Relaxed structures: Fm-3m Al(110) on Pnma Ir2Si(010)

11 cells of Al(110) on 3 of Ir2Si(010), with [3-3-2] along [10-1]; the film is strained by +0.4% and −2.2% in the plane and +1.3% along its normal. The learned potential PET-MAD placed the film on the substrate, for up to three pairs of terminations. DFT then relaxed up to 6 Å on each side of the interface, with the rest of the substrate held and the rest of the film rigid, and the same atoms of each slab alone.

The interface (Al99Ir72Si36), relaxed in r2SCAN+rVV10:
207
Lattice="5.2647 7.6457 0 -10.5294 7.6457 0 0 0 38.4" pbc="T T F"
Si -1.603 4.52 7.516
Si -9.501 6.944 7.513
Si -4.236 6.944 7.513
Si 1.029 6.944 7.513
Si -6.868 12.165 7.516
Si -1.603 12.165 7.516
Ir 0.088 1.531 7.626
Ir -2.546 2.288 7.625
Ir -4.426 4.392 7.601
Ir 0.838 4.392 7.601
Ir -7.061 7.077 7.601
Ir -1.796 7.077 7.601
Ir 3.469 7.077 7.601
Ir -5.177 9.177 7.626
Ir 0.088 9.177 7.626
Ir -7.811 9.934 7.625
Ir -2.546 9.934 7.625
Ir -4.427 12.038 7.601
Si -3.733 3.071 9.513
Si 1.532 3.071 9.513
Ir -2.75 5.404 9.547
Ir 2.515 5.404 9.547
Ir -5.382 6.066 9.55
Ir -0.117 6.066 9.55
Si -6.361 8.393 9.513
Si -1.097 8.393 9.513
Si 4.168 8.394 9.513
Si -3.733 10.717 9.513
Ir -2.75 13.049 9.547
Ir -5.382 13.712 9.55
Ir -0.877 3.322 9.572
Ir -8.771 8.148 9.568
Ir -3.506 8.148 9.568
Ir 1.758 8.148 9.568
Ir -6.141 10.967 9.572
Ir -0.877 10.968 9.572
Ir 0.116 1.551 11.503
Ir -2.518 2.275 11.503
Ir -4.408 4.373 11.531
Ir 0.857 4.373 11.531
Si -1.57 4.596 11.533
Si -9.467 6.875 11.533
Si -4.202 6.875 11.533
Si 1.063 6.875 11.533
Ir -7.042 7.098 11.53
Ir -1.777 7.098 11.53
Ir 3.487 7.098 11.53
Ir -5.148 9.197 11.503
Ir 0.116 9.197 11.503
Ir -7.782 9.921 11.503
Ir -2.518 9.921 11.503
Ir -4.408 12.019 11.531
Si -6.834 12.242 11.533
Si -1.57 12.242 11.533
Si -3.735 3.046 13.507
Si 1.545 3.029 13.512
Ir -0.872 3.243 13.484
Ir 2.52 5.337 13.509
Ir -2.75 5.365 13.526
Ir -5.389 6.126 13.527
Ir -0.078 6.095 13.485
Ir -8.71 8.223 13.525
Ir -3.474 8.201 13.509
Ir 1.735 8.226 13.53
Si -1.082 8.441 13.504
Si 4.133 8.415 13.519
Si -3.742 10.666 13.488
Ir -6.143 10.893 13.53
Ir -0.886 10.889 13.483
Ir -2.743 13.05 13.48
Ir -5.393 13.78 13.536
Si -6.32 8.418 13.569
Ir 0.817 4.345 15.433
Ir -4.497 4.353 15.401
Ir -4.341 12.062 15.427
Ir 0.131 1.554 15.471
Ir -2.502 2.266 15.496
Si -1.513 4.564 15.487
Si -4.042 6.824 15.499
Si -9.402 6.858 15.534
Ir -1.658 7.085 15.458
Ir 3.338 7.085 15.481
Ir -5.088 9.186 15.502
Ir 0.132 9.219 15.539
Ir -2.542 9.961 15.508
Si -1.615 12.308 15.466
Ir -7.027 7.066 15.557
Ir -7.726 9.996 15.603
Si -6.75 12.301 15.572
Si 0.963 6.803 15.701
Ir -2.842 5.287 17.337
Si -1.322 8.606 17.306
Si -1.017 0.785 17.377
Si -3.848 3.065 17.369
Si -6.601 8.792 17.445
Si 1.32 2.99 17.471
Ir -8.831 8.179 17.546
Ir -5.706 10.958 17.515
Ir -0.975 11.029 17.46
Ir -5.5 13.779 17.461
Ir -0.975 3.21 17.633
Ir 2.322 5.215 17.558
Ir -4.973 7.199 17.636
Ir 1.838 8.323 17.61
Si -3.397 11.996 17.617
Ir -0.364 6.459 17.955
Ir -3.284 9.601 18.341
Ir -7.222 5.929 18.649
Al -4.863 5.067 18.921
Al -2.689 7.222 18.873
Al 3.269 6.817 19.211
Al -7.342 11.431 19.297
Al -2.284 1.971 19.506
Al -1.734 4.776 19.51
Al -4.237 14.123 19.513
Al -5.092 8.362 19.734
Al -0.684 10.236 19.746
Al 0.951 5.25 19.752
Al 0.541 7.898 19.774
Al -8.833 9.173 19.795
Al -4.736 11.156 19.806
Al -2.369 12.242 20.785
Al -2.903 9.334 20.923
Al -0.108 3.1 20.973
Al -7.203 7.221 20.976
Al -3.856 3.747 21.096
Al 4.708 8.041 21.134
Al -3.375 6.494 21.248
Al -6.716 9.962 21.302
Al -6.259 12.934 21.269
Al 2.066 7.009 21.87
Al -1.003 7.655 22.183
Al 2.002 4.258 22.291
Al -2.26 2.012 22.394
Al -1.592 4.873 22.388
Al -5.559 5.529 22.45
Al -0.785 10.435 22.409
Al -4.059 13.906 22.431
Al -5.008 8.269 22.488
Al -8.906 9.03 22.515
Al -4.479 11.106 22.472
Al -2.849 9.322 23.838
Al -0.038 3.128 23.858
Al -3.831 3.8 23.857
Al 0.469 5.92 23.877
Al -3.325 6.573 23.922
Al -7.195 7.302 23.891
Al 4.708 7.949 23.858
Al 0.913 8.673 23.858
Al -6.712 10.08 23.934
Al -2.409 12.149 23.874
Al -6.278 12.845 23.908
Al -2.175 2.072 25.314
Al 2.133 4.157 25.314
Al -1.696 4.852 25.314
Al -5.525 5.547 25.314
Al 2.611 6.937 25.314
Al -1.218 7.632 25.314
Al -5.047 8.327 25.314
Al -8.875 9.022 25.314
Al -0.739 10.412 25.314
Al -4.568 11.107 25.314
Al -4.089 13.888 25.314
Al -0.022 3.112 26.762
Al -3.851 3.807 26.762
Al 0.456 5.892 26.762
Al -3.373 6.588 26.762
Al -7.201 7.283 26.762
Al 4.764 7.978 26.762
Al 0.935 8.673 26.762
Al -2.894 9.368 26.762
Al -6.723 10.063 26.762
Al -2.415 12.148 26.762
Al -6.244 12.843 26.762
Al -2.173 2.067 28.155
Al 2.134 4.152 28.155
Al -1.694 4.847 28.155
Al -5.523 5.542 28.155
Al 2.613 6.932 28.155
Al -1.216 7.627 28.155
Al -5.045 8.322 28.155
Al -8.874 9.017 28.155
Al -0.737 10.408 28.155
Al -4.566 11.103 28.155
Al -4.088 13.883 28.155
Al -0.02 3.104 29.627
Al -3.849 3.799 29.627
Al 0.458 5.884 29.627
Al -3.37 6.579 29.627
Al -7.199 7.274 29.627
Al 4.766 7.969 29.627
Al 0.937 8.664 29.627
Al -2.892 9.359 29.627
Al -6.721 10.054 29.627
Al -2.413 12.14 29.627
Al -6.242 12.835 29.627
Al -2.174 2.06 30.977
Al 2.134 4.145 30.977
Al -1.695 4.84 30.977
Al -5.524 5.535 30.977
Al 2.612 6.925 30.977
Al -1.217 7.62 30.977
Al -5.045 8.315 30.977
Al -8.874 9.01 30.977
Al -0.738 10.4 30.977
Al -4.567 11.095 30.977
Al -4.088 13.876 30.977

The strained slab of Fm-3m Al(110) alone (Al99), relaxed in r2SCAN+rVV10:
99
Lattice="5.2647 7.6457 0 -10.5294 7.6457 0 0 0 25.6" pbc="T T F"
Al -2.151 2.064 7.134
Al 2.156 4.15 7.134
Al -1.673 4.845 7.134
Al -5.501 5.54 7.133
Al 2.635 6.93 7.134
Al -1.194 7.625 7.134
Al -5.022 8.32 7.134
Al -8.851 9.015 7.134
Al -0.715 10.405 7.134
Al -4.544 11.1 7.134
Al -4.065 13.88 7.134
Al 0.003 3.108 8.512
Al -3.826 3.803 8.512
Al 0.481 5.888 8.512
Al -3.347 6.583 8.512
Al -7.176 7.278 8.512
Al 4.789 7.974 8.512
Al 0.96 8.668 8.512
Al -2.869 9.364 8.512
Al -6.698 10.059 8.512
Al -2.39 12.144 8.512
Al -6.219 12.839 8.512
Al -2.151 2.067 9.938
Al 2.156 4.152 9.938
Al -1.673 4.847 9.938
Al -5.501 5.542 9.938
Al 2.635 6.932 9.938
Al -1.194 7.627 9.938
Al -5.023 8.322 9.938
Al -8.852 9.018 9.938
Al -0.715 10.408 9.938
Al -4.544 11.103 9.938
Al -4.066 13.883 9.938
Al 0.003 3.112 11.375
Al -3.826 3.807 11.375
Al 0.481 5.892 11.375
Al -3.348 6.587 11.375
Al -7.177 7.282 11.375
Al 4.789 7.978 11.375
Al 0.96 8.673 11.375
Al -2.869 9.368 11.375
Al -6.698 10.063 11.375
Al -2.391 12.148 11.375
Al -6.22 12.843 11.375
Al -2.151 2.072 12.794
Al 2.157 4.158 12.794
Al -1.672 4.853 12.794
Al -5.501 5.548 12.794
Al 2.635 6.938 12.794
Al -1.194 7.633 12.794
Al -5.022 8.328 12.794
Al -8.851 9.023 12.794
Al -0.715 10.413 12.794
Al -4.544 11.108 12.794
Al -4.065 13.888 12.794
Al 0.002 3.113 14.242
Al -3.827 3.808 14.242
Al 0.48 5.893 14.242
Al -3.349 6.588 14.242
Al -7.177 7.283 14.242
Al 4.788 7.978 14.242
Al 0.959 8.674 14.242
Al -2.87 9.368 14.242
Al -6.699 10.064 14.242
Al -2.391 12.149 14.242
Al -6.22 12.844 14.242
Al -2.149 2.067 15.635
Al 2.158 4.153 15.635
Al -1.67 4.848 15.635
Al -5.499 5.543 15.635
Al 2.637 6.933 15.635
Al -1.192 7.628 15.635
Al -5.021 8.323 15.635
Al -8.85 9.018 15.635
Al -0.713 10.408 15.635
Al -4.542 11.103 15.635
Al -4.064 13.884 15.635
Al 0.004 3.105 17.108
Al -3.825 3.8 17.108
Al 0.483 5.885 17.108
Al -3.346 6.58 17.108
Al -7.175 7.275 17.108
Al 4.79 7.97 17.108
Al 0.961 8.665 17.108
Al -2.868 9.36 17.108
Al -6.697 10.055 17.108
Al -2.389 12.14 17.108
Al -6.218 12.836 17.108
Al -2.15 2.061 18.457
Al 2.158 4.146 18.457
Al -1.671 4.841 18.457
Al -5.5 5.536 18.457
Al 2.636 6.926 18.457
Al -1.193 7.621 18.457
Al -5.021 8.316 18.457
Al -8.85 9.011 18.457
Al -0.714 10.401 18.457
Al -4.543 11.096 18.457
Al -4.064 13.877 18.457
